Relaxed structures: P4/nmm LiOH(001) on I4/mmm Sr4P2O(001)

2 cells of LiOH(001) on 1 of Sr4P2O(001), with [1-10] along [010]; the film is strained by −3.2% and −3.2% in the plane and +2.9% along its normal. The learned potential PET-MAD placed the film on the substrate, for up to three pairs of terminations. DFT then relaxed up to 6 Å on each side of the interface, with the rest of the substrate held and the rest of the film rigid, and the same atoms of each slab alone.

The interface (20 H, 20 Li, 23 O, 6 P and 12 Sr atoms), relaxed in r2SCAN+rVV10:
81
Lattice="4.796 0 0 0 4.796 0 0 0 57.6" pbc="T T F"
Sr 0.003 0.01 7.208
P 2.391 2.393 7.775
O 4.795 4.795 9.801
Sr 2.397 0 9.918
Sr 4.793 2.398 9.921
P 2.398 2.398 12.129
Sr 0 0 12.765
Sr 2.398 2.398 15.157
P 0 0 15.793
Sr 2.398 0 17.948
Sr 0 2.398 17.948
O 2.398 2.398 17.948
P 0 0 20.102
Sr 2.398 2.398 20.738
Sr 0 0 23.13
P 2.398 2.398 23.767
Sr 0.001 2.396 25.93
Sr 2.399 4.794 25.93
O 0.001 4.794 25.984
P 2.397 2.397 28.063
Sr 0.003 4.789 28.695
H 1.568 1.544 30.004
H 3.248 3.224 30.003
O 1.161 1.132 30.818
O 3.66 3.63 30.818
Li 0.013 2.381 31.701
Li 2.41 4.778 31.7
Li 2.411 2.381 31.794
Li 0.013 4.778 31.808
O 3.608 1.184 32.634
O 1.214 3.578 32.635
H 3.595 1.193 33.594
H 1.224 3.565 33.595
H 1.204 1.168 34.159
H 3.615 3.578 34.159
O 1.211 1.175 35.119
O 3.609 3.573 35.119
Li 0.011 2.373 36.007
Li 2.41 2.374 36.008
Li 0.012 4.772 36.008
Li 2.409 4.771 36.007
O 3.608 1.174 36.896
O 1.21 3.572 36.896
H 3.609 1.177 37.859
H 1.211 3.575 37.859
H 1.212 1.176 38.361
H 3.61 3.574 38.361
O 1.211 1.175 39.325
O 3.609 3.573 39.325
Li 0.011 2.373 40.212
Li 2.41 2.374 40.214
Li 0.012 4.772 40.214
Li 2.409 4.771 40.212
O 3.608 1.174 41.102
O 1.21 3.572 41.102
H 3.609 1.177 42.065
H 1.211 3.575 42.065
H 1.212 1.176 42.567
H 3.61 3.574 42.567
O 1.211 1.175 43.531
O 3.609 3.573 43.531
Li 0.011 2.373 44.418
Li 2.41 2.374 44.42
Li 0.012 4.772 44.42
Li 2.409 4.771 44.418
O 3.608 1.174 45.307
O 1.21 3.572 45.307
H 3.601 1.173 46.267
H 1.203 3.571 46.267
H 1.203 1.171 46.77
H 3.601 3.569 46.77
O 1.216 1.177 47.73
O 3.614 3.575 47.73
Li 0.013 2.375 48.618
Li 2.413 2.376 48.62
Li 0.015 4.774 48.62
Li 2.411 4.773 48.618
O 3.612 1.176 49.502
O 1.214 3.574 49.502
H 3.611 1.17 50.457
H 1.213 3.568 50.457

The strained slab of P4/nmm LiOH(001) alone (20 H, 20 Li and 20 O atoms), relaxed in r2SCAN+rVV10:
60
Lattice="4.796 0 0 0 4.796 0 0 0 33.6" pbc="T T F"
H 1.213 1.161 6.555
H 3.611 3.558 6.555
O 1.213 1.164 7.51
O 3.611 3.562 7.51
Li 0.014 2.364 8.393
Li 2.412 2.364 8.394
Li 0.014 4.762 8.394
Li 2.412 4.762 8.393
O 3.612 1.165 9.282
O 1.214 3.563 9.282
H 3.602 1.162 10.242
H 1.204 3.56 10.242
H 1.209 1.169 10.748
H 3.607 3.567 10.748
O 1.214 1.168 11.707
O 3.613 3.566 11.707
Li 0.014 2.367 12.595
Li 2.413 2.368 12.596
Li 0.015 4.766 12.596
Li 2.412 4.765 12.595
O 3.612 1.168 13.484
O 1.214 3.566 13.484
H 3.612 1.17 14.447
H 1.214 3.568 14.447
H 1.215 1.17 14.949
H 3.613 3.568 14.949
O 1.214 1.168 15.913
O 3.613 3.566 15.913
Li 0.014 2.367 16.8
Li 2.413 2.368 16.802
Li 0.015 4.766 16.802
Li 2.412 4.765 16.8
O 3.612 1.168 17.689
O 1.214 3.566 17.689
H 3.612 1.17 18.653
H 1.214 3.568 18.653
H 1.215 1.17 19.155
H 3.613 3.568 19.155
O 1.214 1.168 20.119
O 3.613 3.566 20.119
Li 0.014 2.367 21.006
Li 2.413 2.368 21.008
Li 0.015 4.766 21.008
Li 2.412 4.765 21.006
O 3.612 1.168 21.895
O 1.214 3.566 21.895
H 3.605 1.167 22.855
H 1.207 3.565 22.855
H 1.206 1.165 23.358
H 3.604 3.563 23.358
O 1.219 1.17 24.318
O 3.617 3.568 24.318
Li 0.016 2.369 25.206
Li 2.416 2.37 25.208
Li 0.018 4.768 25.208
Li 2.414 4.766 25.206
O 3.615 1.169 26.09
O 1.217 3.567 26.09
H 3.614 1.163 27.045
H 1.216 3.562 27.045
